Relaxed point defects in GaInTe2 (C2/c)

Each is one defect in a periodic cell, named by the atoms that it adds and removes. Nearby atoms may have rearranged, and its site needn't be the most stable one. Unless it was free, the lattice is the bulk crystal's, which may come from another functional.

In in place of one Ga atom (Ga11In13Te24, charge -2), loosely relaxed in r2SCAN+rVV10:
48
Lattice="-0.0017 -8.4656 -7.2858 8.5838 4.2328 -7.2537 8.5872 -4.2328 7.318" pbc="T T T"
Te 11.206 -5.339 -11.603
In 7.213 -5.329 -9.066
In 9.96 -5.26 -9.05
Ga 7.357 -1.082 -9.105
Ga 9.801 -1.018 -9.053
Te 2.642 -7.137 -7.955
Te 11.268 -2.996 -7.963
Te 11.087 -7.533 -7.754
Te 14.38 -5.368 -6.859
Te 6.099 -0.893 -6.728
Te 5.877 -5.485 -6.563
In 15.754 -7.385 -5.477
In 1.333 -7.281 -5.49
In 7.182 -3.22 -5.495
In 9.911 -3.187 -5.471
Ga 7.351 -7.439 -5.438
Ga 9.8 -7.377 -5.381
Ga 7.384 1.056 -5.429
Ga 9.816 1.107 -5.39
Te 11.257 -5.392 -4.309
Te 2.763 -1.036 -4.2
Te 11.043 -0.955 -4.156
Te 2.583 -5.133 -4.097
Te 10.938 -9.269 -3.936
Te 14.773 -3.408 -3.186
Te 6.086 -7.667 -3.133
Te 6.076 0.888 -3.091
Te 14.051 0.93 -3.04
Te 14.531 -7.304 -2.9
Te 6.068 -3.154 -2.897
Ga 7.295 -9.962 -1.955
In 15.661 -1.067 -1.86
In 7.357 -5.521 -1.817
Ga 7.377 -1.088 -1.815
Ga 9.811 -1.033 -1.773
In 1.241 -0.833 -1.798
In 10.115 -5.367 -1.681
Ga 9.644 -9.098 -1.347
Te 2.395 -3.186 -0.54
Te 11.166 -2.972 -0.549
Te 11.697 -7.296 -0.366
Te 6.114 -0.972 0.536
Te 5.881 -5.447 0.589
Te 14.51 -1.235 0.768
In 7.579 -7.631 1.418
Ga 10.174 -7.285 1.809
In 7.123 -3.282 1.916
In 9.878 -3.072 2.042

In in place of one Ga atom (Ga11In13Te24, charge -4), loosely relaxed in r2SCAN+rVV10:
48
Lattice="-0.0017 -8.4656 -7.2858 8.5838 4.2328 -7.2537 8.5872 -4.2328 7.318" pbc="T T T"
Te 11.22 -5.398 -11.756
Te 5.949 -2.951 -10.03
In 9.974 -5.281 -9.201
Ga 9.939 -1.011 -9.2
In 7.231 -5.279 -9.039
Ga 7.469 -0.942 -9.049
Te 2.532 -7.407 -8.217
Te 11.317 -3.07 -8.039
Te 11.1 -7.518 -7.806
Te 6.151 -0.904 -6.713
Te 5.91 -5.476 -6.528
Te 14.815 -4.931 -6.47
In 1.223 -7.471 -5.732
Ga 9.675 1.249 -5.713
In 9.953 -3.142 -5.565
Ga 7.371 -7.446 -5.394
Ga 9.804 -7.323 -5.447
In 7.217 -3.195 -5.424
In 15.657 -7.353 -5.323
Ga 7.229 1.17 -5.334
Te 3.213 -1.055 -4.626
Te 11.254 -5.353 -4.354
Te 2.59 -5.298 -4.328
Te 10.9 -0.786 -4.296
Te 10.979 -9.287 -4.089
Te 6.112 -7.525 -3.039
Te 5.992 -3.043 -2.877
Te 6.059 0.887 -2.916
Te 14.57 -3.208 -2.769
In 1.183 -1.217 -2.484
Ga 9.822 -1.032 -1.862
Ga 9.675 -9.583 -1.793
In 9.952 -5.298 -1.79
Ga 7.384 -1.08 -1.653
Ga 7.235 -9.55 -1.623
In 7.183 -5.292 -1.599
In 15.826 -1.036 -1.095
Te 11.343 -2.99 -0.87
Te 11.167 -7.622 -0.664
Te 2.552 -3.209 -0.675
Te 5.546 -5.269 0.632
Te 6.348 -1.16 0.79
Te 14.087 -1.158 1.264
In 10.068 -3.166 1.71
Ga 10.202 -7.281 1.805
In 7.387 -3.721 2.328
In 7.708 -6.626 2.392
Te 5.815 -3.078 4.635

In in place of one Te atom (Ga12In13Te23, charge +1), relaxed in r2SCAN+rVV10:
48
Lattice="-0.0017 -8.4656 -7.2858 8.5838 4.2328 -7.2537 8.5872 -4.2328 7.318" pbc="T T T"
Te 11.13 -5.441 -11.668
Ga 7.379 -1.132 -9.485
In 9.813 -5.276 -9.172
Ga 9.845 -1.057 -9.181
In 7.035 -5.498 -9.1
Te 2.655 -7.256 -7.964
Te 11.191 -3.079 -8.044
Te 11.019 -7.509 -7.837
Te 6.114 -1.024 -7.021
Te 14.678 -5.081 -6.617
Te 5.903 -5.484 -6.49
Ga 9.801 -7.324 -5.467
In 7.205 -3.177 -5.483
In 9.96 -3.145 -5.487
Ga 7.322 0.997 -5.527
Ga 9.776 0.983 -5.471
Ga 7.357 -7.447 -5.401
In 1.292 -7.322 -5.442
In 15.768 -6.939 -4.679
Te 11.346 -5.426 -4.373
Te 2.743 -1.193 -4.345
Te 2.681 -5.135 -4.193
Te 11.131 -0.93 -4.153
Te 11.014 -9.347 -4.139
Te 6.048 0.678 -3.171
Te 6.083 -7.581 -3.059
Te 14.765 -3.18 -3.094
Te 5.911 -3.094 -2.933
In 13.502 -8.033 -2.808
In 10.004 -5.231 -1.878
In 7.26 -5.31 -1.835
Ga 7.392 -1.186 -1.8
In 1.401 -1.068 -1.814
Ga 9.839 -1.098 -1.816
Ga 7.349 -9.523 -1.714
Ga 9.796 -9.533 -1.74
In 15.831 -0.965 -1.578
Te 11.364 -3.02 -0.707
Te 11.166 -7.509 -0.598
Te 2.51 -3.352 -0.543
Te 6.104 -0.942 0.553
Te 6.03 -5.361 0.716
Te 14.681 -0.964 1.059
Ga 7.457 -7.326 1.79
In 10.018 -3.24 1.771
Ga 9.934 -7.417 1.897
In 7.266 -3.119 1.933
Te 5.924 -3.011 4.44

In in place of one Te atom (Ga12In13Te23, charge +3), relaxed in r2SCAN+rVV10:
48
Lattice="-0.0017 -8.4656 -7.2858 8.5838 4.2328 -7.2537 8.5872 -4.2328 7.318" pbc="T T T"
Te 11.315 -5.456 -11.64
In 10.09 -5.233 -9.13
Ga 10.094 -1.09 -9.076
In 7.325 -5.423 -9.04
Ga 7.688 -0.732 -8.881
Te 2.585 -7.253 -8.012
Te 11.401 -3.067 -7.921
Te 11.024 -7.547 -7.785
Te 6.138 -0.955 -6.778
Te 5.887 -5.378 -6.62
Te 14.652 -5.17 -6.628
Ga 7.275 -7.424 -5.459
Ga 9.73 -7.373 -5.461
In 15.904 -7.435 -5.499
In 10.005 -3.124 -5.451
In 1.5 -7.387 -5.397
In 7.252 -3.214 -5.39
Ga 9.819 1.049 -5.42
Ga 7.359 1.084 -5.408
Te 2.733 -1.187 -4.372
Te 11.252 -5.487 -4.307
Te 2.68 -5.149 -4.183
Te 10.949 -9.386 -4.134
Te 11.116 -0.901 -4.114
In 13.334 -7.674 -3.088
Te 5.983 -7.54 -3.116
Te 14.78 -3.437 -3.071
Te 6.035 0.923 -3.095
Te 5.882 -3.031 -2.912
In 1.37 -1.084 -1.863
Ga 7.257 -9.525 -1.813
Ga 9.709 -9.511 -1.752
In 7.135 -5.312 -1.777
In 9.873 -5.261 -1.82
Ga 7.328 -1.094 -1.773
Ga 9.781 -1.076 -1.809
In 15.787 -1.045 -1.761
Te 11.259 -3.044 -0.729
Te 11.11 -7.531 -0.595
Te 2.573 -3.269 -0.493
Te 6.01 -0.933 0.545
Te 5.97 -5.458 0.805
Te 14.474 -1.185 0.809
Ga 7.469 -7.435 1.811
In 9.937 -3.26 1.757
Ga 9.932 -7.416 1.882
In 7.188 -3.136 1.896
Te 5.849 -3.054 4.402

In in place of one Te atom (Ga12In13Te23, charge -1), relaxed in r2SCAN+rVV10:
48
Lattice="-0.0017 -8.4656 -7.2858 8.5838 4.2328 -7.2537 8.5872 -4.2328 7.318" pbc="T T T"
Te 11.195 -5.41 -11.674
Te 5.876 -3.117 -10.088
In 10.012 -5.3 -9.09
In 7.266 -5.318 -9.038
Ga 9.719 -1.159 -9.003
Ga 7.257 -1.104 -8.979
Te 2.556 -7.361 -8.027
Te 11.372 -3.069 -8.004
Te 11.197 -7.564 -7.8
Te 14.555 -5.196 -6.812
Te 6.011 -0.967 -6.605
Te 5.989 -5.429 -6.501
In 1.276 -7.376 -5.496
In 10.052 -3.178 -5.492
Ga 9.774 1.058 -5.476
Ga 7.482 -7.384 -5.445
Ga 9.935 -7.409 -5.439
In 7.302 -3.16 -5.401
Ga 7.323 1.056 -5.421
In 15.711 -7.338 -5.324
Te 11.379 -5.412 -4.313
Te 11.127 -0.895 -4.161
Te 11.08 -9.435 -4.115
Te 2.368 -5.142 -4.15
Te 6.164 -7.491 -3.13
In 14.979 -3.375 -3.064
Te 6.129 0.888 -3.038
Te 6.015 -3.023 -2.877
In 1.022 -1.096 -1.851
Ga 7.354 -9.509 -1.824
Ga 9.799 -9.543 -1.764
In 7.31 -5.277 -1.78
In 10.053 -5.349 -1.784
Ga 7.455 -1.059 -1.783
Ga 9.902 -1.08 -1.79
In 15.363 -1.059 -1.73
Te 11.341 -3.068 -0.692
Te 2.413 -3.299 -0.576
Te 11.163 -7.614 -0.485
Te 5.856 -5.366 0.628
Te 6.176 -0.883 0.554
Te 14.416 -1.16 0.939
Ga 7.163 -7.425 1.762
Ga 9.652 -7.43 1.772
In 7.217 -3.207 1.836
In 9.96 -3.219 1.821
Te 11.116 -5.502 3
Te 5.871 -2.904 4.312

In in place of one Te atom (Ga12In13Te23, charge -3), relaxed in r2SCAN+rVV10:
48
Lattice="-0.0017 -8.4656 -7.2858 8.5838 4.2328 -7.2537 8.5872 -4.2328 7.318" pbc="T T T"
Te 11.188 -5.362 -11.61
In 6.906 -4.994 -9.221
Ga 7.077 -1.435 -9.249
In 9.704 -5.311 -9.112
Ga 9.562 -1.095 -9.08
Te 11.177 -3.054 -8.054
Te 2.729 -7.307 -7.972
Te 11.161 -7.533 -7.832
Te 14.74 -5.124 -6.77
Te 6.09 -0.877 -6.702
Te 5.99 -5.456 -6.432
In 1.087 -7.42 -5.54
Ga 9.962 -7.416 -5.462
In 9.966 -3.178 -5.509
Ga 7.513 -7.365 -5.432
In 7.218 -3.119 -5.431
Ga 7.367 1.058 -5.41
Ga 9.816 1.106 -5.422
In 15.493 -7.358 -4.965
Te 11.381 -5.406 -4.36
Te 2.712 -1.25 -4.378
Te 11.221 -9.423 -4.167
Te 2.373 -5.195 -4.159
Te 11.114 -0.909 -4.167
Te 6.241 -7.591 -3.104
Te 14.66 -3.314 -3.082
Te 6.155 0.854 -3.042
In 13.645 -7.275 -2.793
Te 5.993 -3.051 -2.843
Ga 9.948 -9.576 -1.804
Ga 7.498 -9.546 -1.781
In 7.307 -5.314 -1.782
In 10.06 -5.322 -1.829
In 1.408 -1.07 -1.849
Ga 7.458 -1.069 -1.798
Ga 9.903 -1.078 -1.795
In 15.837 -1.121 -1.764
Te 11.347 -3.066 -0.701
Te 11.195 -7.572 -0.487
Te 2.455 -3.36 -0.545
Te 6.21 -0.884 0.572
Te 5.923 -5.396 0.696
Te 14.573 -1.212 0.734
Ga 7.337 -7.385 1.844
Ga 9.79 -7.44 1.842
In 10.025 -3.207 1.825
In 7.272 -3.189 1.856
Te 6.009 -3.017 4.394

In in place of one Te atom (Ga12In13Te23, charge -2, atomic moments summing to 0.6 μB), loosely relaxed in r2SCAN+rVV10:
48
Lattice="-0.0017 -8.4656 -7.2858 8.5838 4.2328 -7.2537 8.5872 -4.2328 7.318" pbc="T T T"
Te 11.103 -5.369 -11.591
Ga 7.038 -1.266 -9.19
In 9.64 -5.306 -9.094
In 6.833 -5.162 -9.119
Ga 9.533 -1.082 -9.077
Te 11.107 -3.06 -8.043
Te 2.685 -7.307 -7.94
Te 11.121 -7.503 -7.841
Te 14.714 -5.081 -6.82
Te 6.065 -0.911 -6.657
Te 5.96 -5.471 -6.375
In 1.072 -7.395 -5.512
Ga 7.521 -7.375 -5.399
Ga 9.976 -7.415 -5.436
In 7.242 -3.152 -5.398
In 9.997 -3.184 -5.449
Ga 7.33 1.049 -5.405
Ga 9.774 1.083 -5.419
In 15.457 -7.361 -5.19
Te 2.738 -1.248 -4.361
Te 11.441 -5.434 -4.337
Te 11.25 -9.418 -4.151
Te 11.129 -0.891 -4.159
Te 2.367 -5.2 -4.141
Te 6.208 -7.585 -3.102
Te 14.658 -3.255 -3.142
Te 6.097 0.798 -3.049
In 13.932 -7.297 -2.859
Te 5.984 -3.076 -2.833
Ga 7.504 -9.519 -1.813
Ga 9.957 -9.545 -1.799
In 7.327 -5.329 -1.798
In 10.075 -5.332 -1.834
In 1.398 -1.071 -1.85
Ga 7.45 -1.098 -1.791
Ga 9.896 -1.072 -1.798
In 15.834 -1.089 -1.796
Te 11.345 -3.063 -0.713
Te 11.259 -7.561 -0.51
Te 2.417 -3.367 -0.536
Te 6.227 -0.885 0.585
Te 5.979 -5.384 0.696
Te 14.532 -1.249 0.683
Ga 7.386 -7.391 1.8
Ga 9.845 -7.425 1.831
In 10.063 -3.206 1.827
In 7.312 -3.172 1.861
Te 6.014 -2.994 4.376

Ga in place of one In atom (Ga13In11Te24, charge -2), loosely relaxed in r2SCAN+rVV10:
48
Lattice="-0.0017 -8.4656 -7.2858 8.5838 4.2328 -7.2537 8.5872 -4.2328 7.318" pbc="T T T"
Te 11.182 -5.355 -11.691
In 9.888 -5.288 -9.191
In 7.14 -5.269 -9.064
Ga 7.321 -1.138 -9.076
Ga 9.789 -1.132 -9.134
Te 2.965 -7.271 -8.219
Te 11.223 -3.095 -7.971
Te 11.073 -7.506 -7.818
Te 6.043 -0.929 -6.727
Te 14.725 -5.273 -6.595
Te 5.913 -5.416 -6.499
In 1.206 -7.295 -5.787
Ga 9.808 -7.406 -5.453
Ga 7.344 1.075 -5.451
Ga 9.798 1.11 -5.489
Ga 7.345 -7.414 -5.395
In 9.932 -3.152 -5.44
In 7.186 -3.149 -5.377
Ga 15.742 -7.468 -5.134
Te 2.703 -1.202 -4.402
Te 11.26 -5.419 -4.35
Te 11.078 -9.387 -4.161
Te 2.549 -5.192 -4.17
Te 11.064 -0.882 -4.148
Te 6.075 0.898 -3.104
Te 6.114 -7.645 -3.026
Te 14.753 -3.263 -2.961
Te 5.885 -3.065 -2.844
Te 14.29 -7.281 -2.714
Ga 9.883 -9.614 -1.766
In 9.955 -5.312 -1.815
Ga 7.335 -1.072 -1.769
In 1.476 -1.027 -1.833
Ga 9.795 -1.043 -1.793
Ga 7.421 -9.608 -1.673
In 7.204 -5.352 -1.746
In 15.895 -1.006 -1.558
Te 11.255 -3.035 -0.706
Te 2.502 -3.387 -0.583
Te 11.091 -7.577 -0.484
Te 6.056 -0.945 0.597
Te 5.934 -5.496 0.797
Te 14.466 -1.135 0.87
In 9.963 -3.189 1.82
Ga 7.394 -7.483 1.91
Ga 9.847 -7.454 1.885
In 7.216 -3.211 1.89
Te 5.964 -3.068 4.438

Ga in place of one Te atom (Ga13In12Te23, charge +1), relaxed in r2SCAN+rVV10:
48
Lattice="-0.0017 -8.4656 -7.2858 8.5838 4.2328 -7.2537 8.5872 -4.2328 7.318" pbc="T T T"
Te 11.229 -5.405 -11.542
Ga 7.043 -2.982 -10.12
In 6.995 -5.441 -9.185
In 9.832 -5.077 -9.098
Ga 7.672 -0.923 -9.022
Ga 10.085 -0.81 -8.93
Te 2.409 -7.216 -7.9
Te 11.294 -2.989 -7.909
Te 10.791 -7.453 -7.81
Te 6.117 -0.965 -6.829
Te 14.667 -5.194 -6.684
Te 5.841 -5.449 -6.621
In 15.653 -7.526 -5.454
In 7.184 -3.221 -5.468
Ga 7.396 1.001 -5.534
Ga 7.254 -7.439 -5.42
Ga 9.705 -7.375 -5.361
In 9.931 -3.171 -5.422
Ga 9.854 1.09 -5.442
In 1.311 -7.323 -5.253
Te 2.697 -1.146 -4.381
Te 11.235 -5.447 -4.312
Te 11.063 -9.351 -4.131
Te 2.599 -5.086 -4.132
Te 11.048 -0.909 -4.107
Te 6.066 0.778 -3.2
Te 5.909 -7.576 -3.107
Te 14.717 -3.453 -3.086
Te 5.846 -3.132 -2.943
Ga 7.277 -9.52 -1.852
In 15.845 -1.163 -1.851
Ga 9.728 -9.435 -1.804
In 7.15 -5.378 -1.798
In 9.895 -5.274 -1.808
Ga 7.276 -1.192 -1.808
In 1.424 -1.116 -1.828
Ga 9.713 -1.084 -1.809
Te 11.198 -3.01 -0.692
Te 11.106 -7.512 -0.533
Te 2.815 -3.141 -0.394
Te 6.012 -0.939 0.539
Te 14.499 -1.285 0.669
Te 5.935 -5.502 0.773
Ga 9.875 -7.381 1.848
In 7.175 -3.192 1.85
In 9.917 -3.14 1.842
Ga 7.422 -7.466 1.85
Te 5.914 -3.106 4.401

Ga in place of one Te atom (Ga13In12Te23, charge +3), relaxed in r2SCAN+rVV10:
48
Lattice="-0.0017 -8.4656 -7.2858 8.5838 4.2328 -7.2537 8.5872 -4.2328 7.318" pbc="T T T"
Te 11.3 -5.422 -11.638
In 10.116 -5.242 -9.109
Ga 10.125 -1.074 -9.054
In 7.387 -5.597 -8.928
Ga 7.725 -0.739 -8.8
Te 2.512 -7.305 -8.007
Te 11.41 -3.065 -7.908
Te 11.047 -7.572 -7.771
Te 14.675 -5.146 -6.732
Te 6.12 -0.947 -6.745
Te 5.879 -5.424 -6.592
In 9.958 -3.047 -5.476
Ga 7.283 -7.46 -5.447
Ga 9.746 -7.517 -5.444
In 1.429 -7.37 -5.391
In 15.832 -7.431 -5.445
In 7.214 -3.231 -5.38
Ga 7.361 1.091 -5.384
Ga 9.817 1.066 -5.402
Te 2.705 -1.186 -4.372
Te 11.074 -5.444 -4.284
Te 2.637 -5.141 -4.182
Te 11.111 -9.374 -4.107
Te 11.102 -0.887 -4.089
Ga 13.728 -6.192 -3.941
Te 5.979 -7.544 -3.123
Te 14.755 -3.538 -3.075
Te 6.032 0.89 -3.077
Te 5.877 -3.078 -2.889
Ga 7.314 -9.538 -1.928
In 1.344 -1.142 -1.891
Ga 9.766 -9.503 -1.801
Ga 7.319 -1.129 -1.767
Ga 9.77 -1.102 -1.783
In 7.139 -5.345 -1.744
In 9.88 -5.314 -1.652
In 15.751 -1.022 -1.699
Te 11.246 -3.048 -0.679
Te 11.135 -7.585 -0.521
Te 2.593 -3.26 -0.467
Te 6.005 -0.959 0.549
Te 5.927 -5.469 0.828
Te 14.44 -1.202 0.828
Ga 7.454 -7.431 1.808
Ga 9.902 -7.408 1.846
In 7.207 -3.171 1.884
In 9.955 -3.158 1.855
Te 5.832 -3.063 4.386

Ga in place of one Te atom (Ga13In12Te23, charge -1), relaxed in r2SCAN+rVV10:
48
Lattice="-0.0017 -8.4656 -7.2858 8.5838 4.2328 -7.2537 8.5872 -4.2328 7.318" pbc="T T T"
Te 11.223 -5.417 -11.648
In 7.24 -5.284 -9.054
In 9.983 -5.288 -9.092
Ga 7.288 -1.02 -9.069
Ga 9.757 -1.124 -9.026
Te 2.606 -7.327 -8.027
Te 11.337 -3.067 -7.978
Te 11.135 -7.56 -7.796
Te 14.61 -5.163 -6.749
Te 6.037 -0.913 -6.683
Te 5.945 -5.425 -6.524
In 1.345 -7.363 -5.486
In 9.979 -3.17 -5.488
Ga 9.803 1.064 -5.473
Ga 7.417 -7.385 -5.44
Ga 9.868 -7.406 -5.44
In 15.779 -7.348 -5.35
In 7.231 -3.141 -5.423
Ga 7.351 1.076 -5.446
Te 11.296 -5.408 -4.318
Te 2.616 -1.233 -4.339
Te 2.455 -5.13 -4.15
Te 11.077 -9.406 -4.131
Te 11.09 -0.91 -4.141
Te 6.123 -7.521 -3.109
Ga 15.19 -3.354 -3.067
Te 6.123 0.911 -3.07
Te 5.959 -3.025 -2.882
Te 14.489 -7.288 -2.82
In 1.139 -1.09 -1.856
Ga 7.366 -9.51 -1.791
Ga 9.811 -9.531 -1.77
In 7.244 -5.287 -1.753
In 9.989 -5.332 -1.786
In 15.492 -1.162 -1.794
Ga 7.393 -1.055 -1.778
Ga 9.839 -1.077 -1.786
Te 11.299 -3.053 -0.704
Te 2.479 -3.302 -0.56
Te 11.159 -7.583 -0.506
Te 6.118 -0.896 0.567
Te 5.882 -5.401 0.716
Te 14.479 -1.15 0.865
Ga 9.727 -7.408 1.799
In 9.963 -3.209 1.828
Ga 7.237 -7.429 1.876
In 7.218 -3.192 1.865
Te 5.92 -2.964 4.377

Ga in place of one Te atom (Ga13In12Te23, charge -3), loosely relaxed in r2SCAN+rVV10:
48
Lattice="-0.0017 -8.4656 -7.2858 8.5838 4.2328 -7.2537 8.5872 -4.2328 7.318" pbc="T T T"
Te 11.121 -5.351 -11.605
Ga 7.014 -1.436 -9.279
In 6.803 -4.92 -9.237
In 9.612 -5.293 -9.115
Ga 9.505 -1.092 -9.093
Te 11.134 -3.051 -8.071
Te 2.684 -7.301 -7.93
Te 11.142 -7.482 -7.845
Te 14.75 -5.098 -6.773
Te 6.078 -0.906 -6.702
Te 5.996 -5.439 -6.428
In 0.999 -7.409 -5.521
In 10.012 -3.197 -5.487
Ga 9.996 -7.4 -5.447
Ga 7.54 -7.341 -5.421
In 7.258 -3.122 -5.423
Ga 7.333 1.053 -5.418
Ga 9.781 1.104 -5.422
In 15.397 -7.345 -4.933
Te 11.464 -5.416 -4.353
Te 2.735 -1.235 -4.37
Te 11.267 -9.401 -4.152
Te 2.34 -5.196 -4.164
Te 11.122 -0.888 -4.171
Te 6.248 -7.555 -3.098
Te 14.668 -3.287 -3.111
Te 6.126 0.878 -3.042
Ga 13.754 -7.209 -2.799
Te 6.017 -3.043 -2.841
In 1.401 -1.061 -1.854
Ga 7.519 -9.509 -1.786
Ga 9.974 -9.542 -1.799
In 7.363 -5.293 -1.789
In 10.119 -5.317 -1.839
In 15.833 -1.099 -1.766
Ga 7.46 -1.041 -1.801
Ga 9.906 -1.041 -1.801
Te 11.357 -3.032 -0.71
Te 11.271 -7.555 -0.504
Te 2.41 -3.366 -0.548
Te 6.244 -0.867 0.585
Te 5.971 -5.362 0.686
Te 14.551 -1.202 0.727
Ga 7.374 -7.364 1.825
Ga 9.832 -7.419 1.811
In 10.076 -3.177 1.836
In 7.325 -3.165 1.858
Te 6.035 -2.985 4.381

Ga in place of one Te atom (Ga13In12Te23, charge +2, atomic moments summing to 0.6 μB), relaxed in r2SCAN+rVV10:
48
Lattice="-0.0017 -8.4656 -7.2858 8.5838 4.2328 -7.2537 8.5872 -4.2328 7.318" pbc="T T T"
In 7.251 -3.431 -12.121
Te 11.324 -5.463 -11.647
In 7.263 -5.134 -9.371
In 10.044 -5.3 -9.13
Ga 10.17 -1.132 -9.098
Ga 7.76 -0.791 -8.841
Te 2.564 -7.276 -8.005
Te 11.419 -3.135 -7.922
Te 11.04 -7.576 -7.764
Te 5.965 -5.389 -6.784
Te 6.102 -0.957 -6.82
Te 14.851 -5.327 -6.528
Ga 9.684 -7.531 -5.472
Ga 7.235 -7.445 -5.522
In 9.901 -3.024 -5.53
In 1.395 -7.419 -5.432
In 7.17 -3.227 -5.44
Ga 7.37 1.046 -5.44
Ga 9.84 1.043 -5.425
Te 2.737 -1.175 -4.377
Te 10.909 -5.416 -4.303
Te 2.663 -5.175 -4.233
Te 11.064 -9.369 -4.114
Te 11.094 -0.923 -4.095
Ga 13.604 -6.057 -3.814
Te 5.986 -7.542 -3.124
Te 6.099 0.914 -3.111
Te 14.834 -3.447 -3.018
Te 5.888 -3.047 -2.92
In 1.41 -1.126 -1.876
Ga 7.304 -9.543 -1.841
Ga 9.763 -9.497 -1.783
Ga 7.322 -1.084 -1.773
Ga 9.77 -1.093 -1.778
In 7.091 -5.327 -1.732
In 9.823 -5.293 -1.638
In 15.834 -0.966 -1.607
Te 11.243 -3.051 -0.684
Te 11.137 -7.552 -0.543
Te 2.612 -3.307 -0.501
Te 5.975 -0.991 0.533
Te 5.907 -5.523 0.848
Te 14.5 -1.177 0.878
Ga 7.486 -7.459 1.837
In 9.943 -3.174 1.847
Ga 9.934 -7.403 1.85
In 7.188 -3.201 1.887
Te 5.859 -3.071 4.419

Ga in place of one Te atom (Ga13In12Te23, charge -2, atomic moments summing to 0.5 μB), loosely relaxed in r2SCAN+rVV10:
48
Lattice="-0.0017 -8.4656 -7.2858 8.5838 4.2328 -7.2537 8.5872 -4.2328 7.318" pbc="T T T"
Te 11.118 -5.36 -11.594
In 6.824 -5.067 -9.164
Ga 7.107 -1.223 -9.173
In 9.62 -5.289 -9.107
Ga 9.586 -1.064 -9.059
Te 11.131 -3.067 -8.036
Te 2.683 -7.305 -7.941
Te 11.099 -7.49 -7.843
Te 14.718 -5.068 -6.795
Te 6.064 -0.908 -6.665
Te 5.958 -5.458 -6.42
In 1.072 -7.401 -5.516
In 9.983 -3.178 -5.456
Ga 7.494 -7.37 -5.417
Ga 9.948 -7.417 -5.445
In 7.235 -3.154 -5.405
Ga 7.336 1.056 -5.417
Ga 9.781 1.102 -5.435
In 15.479 -7.355 -5.184
Te 11.413 -5.43 -4.359
Te 2.722 -1.243 -4.349
Te 11.115 -0.889 -4.17
Te 11.214 -9.411 -4.139
Te 2.371 -5.198 -4.149
Te 6.195 -7.544 -3.098
Te 14.671 -3.233 -3.124
Te 6.09 0.864 -3.06
Ga 14.287 -7.179 -2.876
Te 5.983 -3.051 -2.836
Ga 9.925 -9.556 -1.789
Ga 7.473 -9.501 -1.808
In 7.343 -5.296 -1.796
In 10.085 -5.327 -1.844
In 1.389 -1.068 -1.832
In 15.83 -1.055 -1.78
Ga 7.425 -1.047 -1.797
Ga 9.871 -1.046 -1.813
Te 11.319 -3.036 -0.719
Te 11.198 -7.567 -0.483
Te 2.457 -3.343 -0.528
Te 6.204 -0.894 0.583
Te 5.975 -5.361 0.69
Te 14.528 -1.229 0.701
Ga 7.376 -7.359 1.811
In 10.068 -3.197 1.833
Ga 9.826 -7.421 1.85
In 7.329 -3.164 1.859
Te 5.995 -2.981 4.359

Te in place of one In atom (Ga12In11Te25, charge +1), relaxed in r2SCAN+rVV10:
48
Lattice="-0.0017 -8.4656 -7.2858 8.5838 4.2328 -7.2537 8.5872 -4.2328 7.318" pbc="T T T"
Te 11.041 -5.363 -11.661
Te 5.888 -3.092 -9.796
In 9.986 -5.315 -9.015
Ga 9.812 -1.061 -9.01
Ga 7.377 -1.027 -8.997
In 7.264 -5.384 -8.912
Te 11.292 -3.031 -7.978
Te 2.482 -7.285 -7.936
Te 11.17 -7.572 -7.779
Te 14.769 -4.857 -6.915
Te 6.023 -0.936 -6.695
Te 5.907 -5.461 -6.446
In 1.067 -7.387 -5.498
In 9.989 -3.157 -5.452
Ga 7.411 -7.414 -5.428
Ga 9.872 -7.416 -5.436
Te 15.285 -7.344 -5.389
In 7.235 -3.185 -5.402
Ga 7.396 0.942 -5.377
Ga 9.826 0.978 -5.444
Te 11.313 -5.427 -4.358
Te 2.789 -1.191 -4.363
Te 11.221 -9.376 -4.161
Te 2.305 -5.208 -4.202
Te 11.147 -0.917 -4.111
Te 6.063 -7.529 -3.141
Te 14.673 -3.382 -3.121
Te 6.088 0.916 -3.047
Te 5.942 -3.041 -2.879
Ga 7.443 -9.47 -1.957
Ga 9.87 -9.48 -1.874
In 1.395 -1.129 -1.897
In 15.829 -1.111 -1.865
In 7.235 -5.312 -1.781
In 9.981 -5.319 -1.843
Ga 7.377 -1.064 -1.768
Ga 9.83 -1.054 -1.782
Te 11.254 -3.059 -0.711
Te 11.13 -7.552 -0.498
Te 2.56 -3.324 -0.526
Te 6.093 -0.905 0.571
Te 14.524 -1.448 0.663
Te 5.933 -5.331 0.753
Ga 9.856 -7.318 1.838
Ga 7.425 -7.25 1.845
In 10.025 -3.165 1.853
In 7.276 -3.117 1.889
Te 5.937 -3.016 4.406

Te in place of one In atom (Ga12In11Te25, charge -1), relaxed in r2SCAN+rVV10:
48
Lattice="-0.0017 -8.4656 -7.2858 8.5838 4.2328 -7.2537 8.5872 -4.2328 7.318" pbc="T T T"
Te 7.331 -3.759 -12.239
Te 11.402 -5.465 -11.624
In 9.977 -5.272 -9.154
In 7.223 -5.166 -9.172
Ga 9.748 -1.095 -9.089
Ga 7.301 -1.035 -9.044
Te 2.72 -7.247 -8.074
Te 11.263 -3.012 -7.998
Te 11.108 -7.527 -7.808
Te 14.514 -5.065 -6.777
Te 6.12 -0.92 -6.652
Te 5.996 -5.435 -6.541
In 1.448 -7.493 -5.559
In 9.983 -3.164 -5.461
Ga 7.403 -7.363 -5.428
Ga 9.847 -7.401 -5.445
In 7.244 -3.194 -5.408
Ga 7.417 1.027 -5.404
Ga 9.874 1.084 -5.418
Te 2.663 -1.236 -4.442
Te 11.284 -5.421 -4.328
Te 2.414 -5.171 -4.198
Te 11.114 -9.377 -4.129
Te 11.13 -0.922 -4.132
Te 6.111 -7.52 -3.124
Te 14.666 -3.282 -3.062
Te 6.074 0.977 -3.092
Te 5.922 -3.001 -2.894
Te 14.199 -7.158 -2.415
In 1.461 -1.064 -1.887
In 15.905 -1.036 -1.872
Ga 9.761 -9.52 -1.807
In 7.197 -5.276 -1.757
In 9.942 -5.289 -1.819
Ga 7.351 -1.009 -1.806
Ga 9.808 -1.028 -1.808
Ga 7.309 -9.464 -1.698
Te 11.231 -3.017 -0.688
Te 2.5 -3.343 -0.562
Te 11.028 -7.554 -0.477
Te 14.584 -1.351 0.611
Te 6.102 -0.865 0.553
Te 5.903 -5.348 0.758
Ga 7.24 -7.463 1.766
Ga 9.687 -7.422 1.838
In 9.947 -3.157 1.846
In 7.206 -3.118 1.875
Te 5.951 -3.008 4.414
